Relaxed structures: Ba0.5Ca0.5ZrO3/Ba0.5Sr0.5Zr0.75Sn0.25O3 on La0.5Bi0.5In0.5Y0.5O3(001)

Each layer is strained to the substrate's lattice, and an alloy is one ordered cell. In a superlattice, the layers' middles were held while the interfaces relaxed.

Bulk Ba0.5Sr0.5Zr0.75Sn0.25O3, strained in its (001) plane, started from a⁻a⁻c⁻ tilts (Ba0.5Sr0.5Zr0.75Sn0.25O3), relaxed in r2SCAN:
{"group": "P-1", "cell": {"a": 5.901, "b": 5.901, "c": 8.246, "alpha": 90.04, "beta": 90.07, "gamma": 90.0}, "sites": [["Ba", "2i", 0.0045, 0.5027, 0.7484], ["O", "2i", 0.0393, 0.9675, 0.2504], ["O", "2i", 0.2264, 0.2738, 0.0037], ["O", "2i", 0.2508, 0.252, 0.4961], ["O", "2i", 0.2603, 0.7573, 0.5333], ["O", "2i", 0.2784, 0.778, 0.9656], ["O", "2i", 0.4749, 0.545, 0.2521], ["Sn", "1h", 0.5, 0.5, 0.5], ["Sr", "2i", 0.4909, 0.9953, 0.2543], ["Zr", "1a", 0, 0, 0], ["Zr", "1b", 0, 0, 0.5], ["Zr", "1e", 0.5, 0.5, 0]]}

A superlattice of the two layers (12 Ba, 6 Ca, 72 O, 3 Sn, 6 Sr and 21 Zr atoms), relaxed in r2SCAN:
120
Lattice="5.901 0 0 0 5.901 0 0.0157 -0.032 49.3328" pbc="T T T"
O 4.272 1.31 -0.004
Zr 0.017 5.891 0.006
O 4.656 4.197 0.369
O 2.541 2.759 2.045
Ba 3.001 5.846 2.029
O 0.211 0.403 2.057
Ca 0.099 2.835 2.057
O 4.666 4.184 3.682
O 4.234 1.282 4.086
Zr 2.952 2.952 4.094
O 1.668 4.617 4.101
Zr 5.899 5.896 4.097
O 1.236 1.714 4.5
Ba 2.897 0.056 6.143
Ca 5.81 3.045 6.145
O 3.368 3.159 6.143
O 5.685 5.487 6.146
O 1.244 1.707 7.783
Zr 5.901 0 8.194
O 4.242 1.292 8.196
Zr 2.951 2.95 8.194
O 1.659 4.609 8.191
O 4.657 4.194 8.604
O 0.215 0.413 10.242
O 2.534 2.739 10.242
Ca 0.092 2.855 10.242
Ba 3.003 5.847 10.242
O 4.657 4.194 11.879
Zr 5.901 0 12.29
O 4.242 1.292 12.287
Zr 2.95 2.951 12.29
O 1.659 4.609 12.293
O 1.244 1.707 12.701
Ba 2.898 0.054 14.339
Ca 5.809 3.046 14.339
O 3.367 3.162 14.339
O 5.686 5.488 14.339
O 1.244 1.707 15.978
Zr 5.902 -0.001 16.388
O 4.242 1.291 16.391
Zr 2.95 2.95 16.389
O 1.659 4.609 16.386
O 4.657 4.194 16.801
O 0.214 0.413 18.437
O 2.535 2.74 18.44
Ca 0.091 2.854 18.437
Ba 3.006 5.843 18.441
O 4.667 4.186 20.085
Zr 5.904 0 20.487
O 4.235 1.285 20.489
Zr 2.947 2.946 20.491
O 1.671 4.62 20.495
O 1.237 1.715 20.902
O 3.357 3.146 22.541
Ca 5.795 3.054 22.529
O 5.695 5.494 22.529
Ba 2.901 0.05 22.557
O 1.246 1.706 24.219
Zr 5.886 0.002 24.582
O 4.257 1.32 24.619
Zr 2.941 2.962 24.595
O 1.633 4.596 24.597
O 4.59 4.261 24.925
O 0.198 0.252 26.647
O 2.68 2.776 26.672
Sr 0.025 2.901 26.688
Ba 2.973 5.867 26.681
O 4.47 4.361 28.439
Zr 5.906 -0.004 28.712
O 4.422 1.477 28.692
Sn 2.953 2.941 28.716
O 1.487 4.41 28.738
O 1.44 1.524 28.999
Sr 5.878 2.993 30.741
Ba 2.94 0.015 30.766
O 3.219 3.093 30.76
O 5.717 5.658 30.772
O 1.316 1.631 32.556
Zr 5.907 -0.012 32.84
Zr 2.957 2.938 32.84
O 1.622 4.553 32.809
O 4.291 1.323 32.871
O 4.597 4.246 33.125
O 0.2 0.217 34.905
O 2.692 2.787 34.919
Sr 0.035 2.882 34.938
Ba 2.974 5.86 34.915
O 4.477 4.348 36.688
O 4.422 1.463 36.931
Zr 5.909 -0.017 36.963
Sn 2.959 2.933 36.963
O 1.496 4.404 36.995
O 1.441 1.519 37.239
Ba 2.944 0.007 39.011
Sr 5.883 2.985 38.989
O 3.226 3.079 39.007
O 5.718 5.649 39.022
O 1.322 1.62 40.802
Zr 5.911 -0.021 41.087
O 4.296 1.314 41.114
Zr 2.962 2.929 41.086
O 1.626 4.543 41.058
O 4.601 4.237 41.371
O 0.2 0.212 43.153
O 2.699 2.772 43.165
Sr 0.041 2.874 43.184
Ba 2.976 5.853 43.159
O 4.476 4.345 44.923
O 4.432 1.458 45.186
Sn 2.965 2.926 45.208
O 1.494 4.389 45.231
Zr 5.911 5.871 45.212
O 1.449 1.505 45.485
Ba 2.945 -0.001 47.241
Sr 5.891 2.961 47.233
O 3.239 3.092 47.25
O 5.717 5.618 47.275
O 1.328 1.609 48.995
Zr 2.975 2.901 49.326
O 1.663 4.553 49.297
